Relaxed structures from a DFT study of CH2CCHCCH adsorbed on Si-terminated PtSi(011) (axes b < a < c)

They can include metastable forms and reference structures, such as a clean host or a free molecule. Learned potentials proposed many of the starting structures, and made any amorphous part.

A slab (C5H4Pt48Si48), relaxed in rev-vdW-DF2 with the first 48 atoms held:
105
Lattice="13.2958 0 0 -5.9615 11.8844 0 0 0 25" pbc="T T F"
Si 6.135 1.099 6
Si 12.101 1.52 6
Si 1.321 4.07 6
Si 7.286 4.491 6
Si -3.494 7.041 6
Si 2.472 7.462 6
Si 4.988 10.012 6
Si -2.342 10.433 6
Pt 3.877 0.831 6.859
Pt 8.06 2.352 6.859
Pt -0.938 3.802 6.859
Pt 3.245 5.323 6.859
Pt 7.544 6.773 6.859
Pt -1.569 8.294 6.859
Pt 2.729 9.744 6.859
Pt 6.912 11.265 6.859
Pt 10.164 0.376 7.21
Pt 1.167 1.826 7.21
Pt 5.35 3.347 7.21
Pt 9.648 4.797 7.21
Pt 0.535 6.318 7.21
Pt 4.834 7.768 7.21
Pt -4.279 9.289 7.21
Pt 0.019 10.739 7.21
Si 7.906 0.108 8.069
Si 10.422 2.658 8.069
Si 3.091 3.079 8.069
Si 5.607 5.629 8.069
Si -1.723 6.051 8.069
Si 0.793 8.601 8.069
Si 6.758 9.022 8.069
Si -4.021 11.572 8.069
Si 4.608 0.151 9.099
Si 7.124 2.701 9.099
Si -0.206 3.122 9.099
Si 2.31 5.672 9.099
Si 8.275 6.093 9.099
Si -2.505 8.643 9.099
Si 3.461 9.065 9.099
Si 5.977 11.615 9.099
Pt 0.567 0.984 9.958
Pt 4.866 2.433 9.958
Pt 9.049 3.955 9.958
Pt 0.051 5.405 9.958
Pt 4.234 6.926 9.958
Pt 8.533 8.376 9.958
Pt -0.58 9.897 9.958
Pt 3.719 11.347 9.958
Pt 6.952 0.47 10.266
Pt 11.172 1.969 10.259
Pt 2.138 3.443 10.264
Pt 6.361 4.938 10.264
Pt -2.679 6.415 10.261
Pt 1.546 7.912 10.267
Pt 5.797 9.389 10.271
Pt -3.256 10.876 10.259
Si 2.86 1.298 11.116
Si 8.944 1.635 11.117
Si -1.973 4.272 11.119
Si 4.128 4.612 11.12
Si 6.503 7.242 11.1
Si -0.688 7.581 11.124
Si 1.695 10.212 11.123
Si 7.795 10.565 11.075
Si -0.439 1.22 12.294
Si 5.53 1.641 12.287
Si 8.059 4.18 12.281
Si 0.715 4.615 12.285
Si 3.235 7.155 12.295
Si 9.201 7.589 12.301
Si -1.604 10.145 12.286
Si 4.377 10.54 12.282
Pt 10.537 0.969 13.042
Pt 1.541 2.413 13.035
Pt 5.732 3.946 13.036
Pt 0.905 6.926 13.042
Pt -3.941 9.909 13.045
Pt 0.384 11.335 13.041
Pt 10.022 5.402 13.056
Pt 5.207 8.345 13.094
Pt 6.683 10.809 13.148
Pt 3.576 0.439 13.222
Pt 7.835 1.888 13.195
Pt -1.243 3.397 13.198
Pt 3.015 4.856 13.2
Pt 7.234 6.359 13.175
Pt -1.801 7.852 13.207
Pt 2.433 9.336 13.204
Si 7.457 8.653 14.102
Si 1.299 0.178 14.151
Si 3.827 2.716 14.157
Si 9.777 3.122 14.167
Si -1.001 5.692 14.162
Si 4.954 6.091 14.16
Si 0.144 9.087 14.156
Si 2.667 11.624 14.167
C 8.006 8.729 15.899
C 0.755 0.41 15.956
H 1.2 2.5 16.01
H 8.703 8.012 16.343
C 7.718 9.901 16.395
C 0.774 1.633 16.52
C 7.404 11.166 16.612
H 6.568 11.404 17.282
H 0.35 1.804 17.516

A slab (C5H4Pt48Si48), relaxed in rev-vdW-DF2 with the first 48 atoms held:
105
Lattice="13.2958 0 0 -5.9615 11.8844 0 0 0 25" pbc="T T F"
Si 6.135 1.099 6
Si 12.101 1.52 6
Si 1.321 4.07 6
Si 7.286 4.491 6
Si -3.494 7.041 6
Si 2.472 7.462 6
Si 4.988 10.012 6
Si -2.342 10.433 6
Pt 3.877 0.831 6.859
Pt 8.06 2.352 6.859
Pt -0.938 3.802 6.859
Pt 3.245 5.323 6.859
Pt 7.544 6.773 6.859
Pt -1.569 8.294 6.859
Pt 2.729 9.744 6.859
Pt 6.912 11.265 6.859
Pt 10.164 0.376 7.21
Pt 1.167 1.826 7.21
Pt 5.35 3.347 7.21
Pt 9.648 4.797 7.21
Pt 0.535 6.318 7.21
Pt 4.834 7.768 7.21
Pt -4.279 9.289 7.21
Pt 0.019 10.739 7.21
Si 7.906 0.108 8.069
Si 10.422 2.658 8.069
Si 3.091 3.079 8.069
Si 5.607 5.629 8.069
Si -1.723 6.051 8.069
Si 0.793 8.601 8.069
Si 6.758 9.022 8.069
Si -4.021 11.572 8.069
Si 4.608 0.151 9.099
Si 7.124 2.701 9.099
Si -0.206 3.122 9.099
Si 2.31 5.672 9.099
Si 8.275 6.093 9.099
Si -2.505 8.643 9.099
Si 3.461 9.065 9.099
Si 5.977 11.615 9.099
Pt 0.567 0.984 9.958
Pt 4.866 2.433 9.958
Pt 9.049 3.955 9.958
Pt 0.051 5.405 9.958
Pt 4.234 6.926 9.958
Pt 8.533 8.376 9.958
Pt -0.58 9.897 9.958
Pt 3.719 11.347 9.958
Pt 6.942 0.478 10.267
Pt 11.176 1.969 10.265
Pt 2.138 3.444 10.265
Pt 6.358 4.939 10.268
Pt -2.677 6.415 10.264
Pt 1.553 7.899 10.264
Pt 5.806 9.384 10.259
Pt -3.268 10.881 10.259
Si 2.844 1.299 11.122
Si 8.936 1.655 11.111
Si -1.968 4.272 11.121
Si 4.126 4.609 11.122
Si 6.507 7.243 11.117
Si -0.679 7.576 11.097
Si 1.705 10.212 11.078
Si 7.796 10.552 11.121
Si -0.429 1.222 12.287
Si 5.544 1.633 12.284
Si 8.045 4.202 12.286
Si 0.708 4.619 12.296
Si 3.21 7.161 12.281
Si 9.182 7.592 12.282
Si -1.581 10.136 12.305
Si 4.387 10.555 12.287
Pt 10.53 0.978 13.044
Pt 1.55 2.43 13.042
Pt 5.716 3.946 13.042
Pt 10.018 5.407 13.037
Pt 5.194 8.371 13.041
Pt -3.907 9.897 13.046
Pt 0.41 11.319 13.049
Pt 0.883 6.919 13.105
Pt 3.588 0.428 13.204
Pt 7.841 1.922 13.209
Pt -1.247 3.385 13.199
Pt 3.013 4.881 13.202
Pt 7.231 6.368 13.197
Pt -1.795 7.832 13.164
Pt 2.416 9.342 13.159
Pt 6.687 10.814 13.204
Si 2.669 11.666 14.093
Si 1.302 0.172 14.163
Si 3.82 2.721 14.16
Si 9.773 3.154 14.164
Si -1.011 5.674 14.152
Si 4.953 6.115 14.161
Si 7.467 8.657 14.166
Si 0.144 9.078 14.156
C 2.877 11.079 15.865
C -0.264 9.394 15.983
H -1.898 8.02 16.086
H 3.845 10.777 16.277
C 1.716 10.794 16.393
C -1.306 8.79 16.585
C 0.451 10.508 16.636
H -0.123 11.148 17.319
H -1.603 9.055 17.605

A slab (C5H4Pt48Si48), relaxed in rev-vdW-DF2 with the first 48 atoms held:
105
Lattice="13.2958 0 0 -5.9615 11.8844 0 0 0 25" pbc="T T F"
Si 6.135 1.099 6
Si 12.101 1.52 6
Si 1.321 4.07 6
Si 7.286 4.491 6
Si -3.494 7.041 6
Si 2.472 7.462 6
Si 4.988 10.012 6
Si -2.342 10.433 6
Pt 3.877 0.831 6.859
Pt 8.06 2.352 6.859
Pt -0.938 3.802 6.859
Pt 3.245 5.323 6.859
Pt 7.544 6.773 6.859
Pt -1.569 8.294 6.859
Pt 2.729 9.744 6.859
Pt 6.912 11.265 6.859
Pt 10.164 0.376 7.21
Pt 1.167 1.826 7.21
Pt 5.35 3.347 7.21
Pt 9.648 4.797 7.21
Pt 0.535 6.318 7.21
Pt 4.834 7.768 7.21
Pt -4.279 9.289 7.21
Pt 0.019 10.739 7.21
Si 7.906 0.108 8.069
Si 10.422 2.658 8.069
Si 3.091 3.079 8.069
Si 5.607 5.629 8.069
Si -1.723 6.051 8.069
Si 0.793 8.601 8.069
Si 6.758 9.022 8.069
Si -4.021 11.572 8.069
Si 4.608 0.151 9.099
Si 7.124 2.701 9.099
Si -0.206 3.122 9.099
Si 2.31 5.672 9.099
Si 8.275 6.093 9.099
Si -2.505 8.643 9.099
Si 3.461 9.065 9.099
Si 5.977 11.615 9.099
Pt 0.567 0.984 9.958
Pt 4.866 2.433 9.958
Pt 9.049 3.955 9.958
Pt 0.051 5.405 9.958
Pt 4.234 6.926 9.958
Pt 8.533 8.376 9.958
Pt -0.58 9.897 9.958
Pt 3.719 11.347 9.958
Pt 11.178 1.972 10.218
Pt 6.95 0.46 10.278
Pt 2.142 3.436 10.264
Pt 6.351 4.932 10.254
Pt -2.686 6.44 10.261
Pt 1.54 7.896 10.298
Pt 5.804 9.385 10.267
Pt -3.263 10.879 10.262
Si -1.936 4.279 11.022
Si 2.862 1.29 11.122
Si 8.901 1.677 11.073
Si 4.118 4.612 11.125
Si 6.501 7.24 11.115
Si 7.811 10.536 11.125
Si -0.684 7.583 11.157
Si 1.683 10.2 11.16
Si -0.408 1.146 12.246
Si 7.999 4.219 12.249
Si 5.569 1.62 12.307
Si 0.694 4.571 12.303
Si 3.178 7.154 12.31
Si 9.207 7.611 12.277
Si -1.508 10.127 12.32
Si 4.382 10.483 12.304
Pt 10.486 0.915 12.815
Pt 10.002 5.405 12.946
Pt 1.557 2.386 13.022
Pt -1.266 3.294 13.043
Pt 5.703 3.949 13.036
Pt 5.197 8.333 13.062
Pt -3.852 9.88 13.055
Pt 3.621 0.407 13.202
Pt 7.867 1.971 13.225
Pt 3.002 4.856 13.213
Pt 7.238 6.383 13.192
Pt 0.855 6.821 13.174
Pt 6.702 10.767 13.204
Pt 0.463 11.342 13.177
Pt -1.759 7.842 13.265
Pt 2.425 9.318 13.263
Si 1.315 0.139 14.149
Si 9.786 3.27 14.087
Si 3.807 2.701 14.163
Si -1.168 5.55 14.162
Si 4.949 6.093 14.166
Si 7.506 8.649 14.19
Si 0.153 9.074 14.201
Si 2.776 11.723 14.168
C 11.104 3.225 15.393
C -1.39 4.48 15.792
C 9.269 0.22 15.976
C 10.273 1.042 16.148
C 11.252 1.953 16.1
H -0.393 4.176 16.155
H 12.237 1.694 16.518
H -1.878 5.052 16.603
H 2.592 11.867 16.774

A slab (C5H4Pt48Si48), relaxed in rev-vdW-DF2 with the first 48 atoms held:
105
Lattice="13.2958 0 0 -5.9615 11.8844 0 0 0 25" pbc="T T F"
Si 6.135 1.099 6
Si 12.101 1.52 6
Si 1.321 4.07 6
Si 7.286 4.491 6
Si -3.494 7.041 6
Si 2.472 7.462 6
Si 4.988 10.012 6
Si -2.342 10.433 6
Pt 3.877 0.831 6.859
Pt 8.06 2.352 6.859
Pt -0.938 3.802 6.859
Pt 3.245 5.323 6.859
Pt 7.544 6.773 6.859
Pt -1.569 8.294 6.859
Pt 2.729 9.744 6.859
Pt 6.912 11.265 6.859
Pt 10.164 0.376 7.21
Pt 1.167 1.826 7.21
Pt 5.35 3.347 7.21
Pt 9.648 4.797 7.21
Pt 0.535 6.318 7.21
Pt 4.834 7.768 7.21
Pt -4.279 9.289 7.21
Pt 0.019 10.739 7.21
Si 7.906 0.108 8.069
Si 10.422 2.658 8.069
Si 3.091 3.079 8.069
Si 5.607 5.629 8.069
Si -1.723 6.051 8.069
Si 0.793 8.601 8.069
Si 6.758 9.022 8.069
Si -4.021 11.572 8.069
Si 4.608 0.151 9.099
Si 7.124 2.701 9.099
Si -0.206 3.122 9.099
Si 2.31 5.672 9.099
Si 8.275 6.093 9.099
Si -2.505 8.643 9.099
Si 3.461 9.065 9.099
Si 5.977 11.615 9.099
Pt 0.567 0.984 9.958
Pt 4.866 2.433 9.958
Pt 9.049 3.955 9.958
Pt 0.051 5.405 9.958
Pt 4.234 6.926 9.958
Pt 8.533 8.376 9.958
Pt -0.58 9.897 9.958
Pt 3.719 11.347 9.958
Pt 6.95 0.475 10.264
Pt 11.174 1.966 10.263
Pt 2.136 3.442 10.26
Pt 6.36 4.94 10.266
Pt -2.686 6.417 10.261
Pt 1.556 7.901 10.267
Pt 5.804 9.384 10.266
Pt -3.271 10.883 10.259
Si 2.842 1.3 11.122
Si 8.942 1.64 11.124
Si -1.973 4.268 11.095
Si 4.127 4.61 11.124
Si 6.51 7.241 11.121
Si -0.691 7.593 11.074
Si 1.71 10.216 11.106
Si 7.796 10.549 11.117
Si -0.424 1.208 12.284
Si 5.526 1.652 12.288
Si 8.044 4.184 12.294
Si 0.724 4.606 12.296
Si 3.214 7.168 12.285
Si 9.194 7.573 12.282
Si -1.589 10.152 12.288
Si 4.387 10.558 12.285
Pt 10.544 0.976 13.039
Pt 5.716 3.96 13.046
Pt 0.87 6.917 13.05
Pt 5.203 8.364 13.038
Pt -3.902 9.883 13.043
Pt 0.393 11.339 13.041
Pt 1.542 2.427 13.053
Pt 10.031 5.379 13.059
Pt 3.571 0.43 13.208
Pt 7.829 1.89 13.204
Pt -1.244 3.388 13.175
Pt 3.016 4.883 13.208
Pt 7.249 6.364 13.201
Pt -1.789 7.851 13.157
Pt 2.433 9.345 13.195
Pt 6.689 10.801 13.198
Si 9.773 3.131 14.15
Si -1.011 5.677 14.109
Si 0.164 9.103 14.109
Si 1.295 0.151 14.17
Si 3.812 2.726 14.169
Si 4.962 6.123 14.165
Si 7.481 8.652 14.167
Si 2.672 11.623 14.156
C -0.974 5.74 15.984
C -0.076 9.12 15.982
H -1.008 11.013 16.192
C -0.245 6.733 16.426
C 0.462 7.838 16.525
H -1.69 5.171 16.584
C -0.638 10.11 16.685
H 1.517 7.801 16.823
H -0.751 10.048 17.771

A slab (C5H4Pt48Si48), relaxed in rev-vdW-DF2 with the first 48 atoms held:
105
Lattice="13.2958 0 0 -5.9615 11.8844 0 0 0 25" pbc="T T F"
Si 6.135 1.099 6
Si 12.101 1.52 6
Si 1.321 4.07 6
Si 7.286 4.491 6
Si -3.494 7.041 6
Si 2.472 7.462 6
Si 4.988 10.012 6
Si -2.342 10.433 6
Pt 3.877 0.831 6.859
Pt 8.06 2.352 6.859
Pt -0.938 3.802 6.859
Pt 3.245 5.323 6.859
Pt 7.544 6.773 6.859
Pt -1.569 8.294 6.859
Pt 2.729 9.744 6.859
Pt 6.912 11.265 6.859
Pt 10.164 0.376 7.21
Pt 1.167 1.826 7.21
Pt 5.35 3.347 7.21
Pt 9.648 4.797 7.21
Pt 0.535 6.318 7.21
Pt 4.834 7.768 7.21
Pt -4.279 9.289 7.21
Pt 0.019 10.739 7.21
Si 7.906 0.108 8.069
Si 10.422 2.658 8.069
Si 3.091 3.079 8.069
Si 5.607 5.629 8.069
Si -1.723 6.051 8.069
Si 0.793 8.601 8.069
Si 6.758 9.022 8.069
Si -4.021 11.572 8.069
Si 4.608 0.151 9.099
Si 7.124 2.701 9.099
Si -0.206 3.122 9.099
Si 2.31 5.672 9.099
Si 8.275 6.093 9.099
Si -2.505 8.643 9.099
Si 3.461 9.065 9.099
Si 5.977 11.615 9.099
Pt 0.567 0.984 9.958
Pt 4.866 2.433 9.958
Pt 9.049 3.955 9.958
Pt 0.051 5.405 9.958
Pt 4.234 6.926 9.958
Pt 8.533 8.376 9.958
Pt -0.58 9.897 9.958
Pt 3.719 11.347 9.958
Pt -2.695 6.451 10.244
Pt 6.95 0.468 10.283
Pt 11.155 1.919 10.297
Pt 2.151 3.44 10.26
Pt 6.357 4.935 10.256
Pt 1.539 7.9 10.299
Pt 5.802 9.384 10.255
Pt -3.263 10.88 10.265
Si -1.958 4.283 10.967
Si 2.863 1.292 11.117
Si 8.91 1.667 11.104
Si 4.127 4.614 11.127
Si 6.501 7.247 11.114
Si 1.687 10.208 11.131
Si 7.805 10.538 11.119
Si -0.686 7.585 11.15
Si -0.382 1.169 12.25
Si 5.561 1.64 12.294
Si 8.012 4.216 12.275
Si 0.775 4.645 12.284
Si 3.2 7.176 12.309
Si 9.204 7.623 12.279
Si -1.539 10.127 12.311
Si 4.38 10.573 12.307
Pt -1.152 3.389 12.947
Pt 10.032 5.41 12.911
Pt 1.58 2.419 13.016
Pt 5.196 8.383 13.047
Pt 10.577 1.062 13.125
Pt 5.715 3.96 13.052
Pt -3.872 9.902 13.054
Pt 3.617 0.424 13.205
Pt 7.852 1.955 13.217
Pt 3.037 4.885 13.228
Pt 7.241 6.392 13.19
Pt 0.884 6.867 13.201
Pt 2.413 9.343 13.231
Pt 6.696 10.806 13.193
Pt 0.414 11.34 13.16
Pt -1.767 7.838 13.251
Si 9.876 3.282 14.015
Si 1.323 0.169 14.168
Si 3.82 2.713 14.17
Si -1.152 5.572 14.175
Si 4.97 6.138 14.169
Si 7.488 8.673 14.175
Si 0.133 9.079 14.196
Si 2.671 11.658 14.16
C 10.542 0.983 15.28
C 11.033 3.344 15.539
C 9.634 0.083 15.716
C -1.562 4.635 15.895
C 11.248 2.074 15.99
H -0.65 4.449 16.485
H -2.206 5.335 16.455
H 3.453 11.744 16.766
H 11.879 1.831 16.857
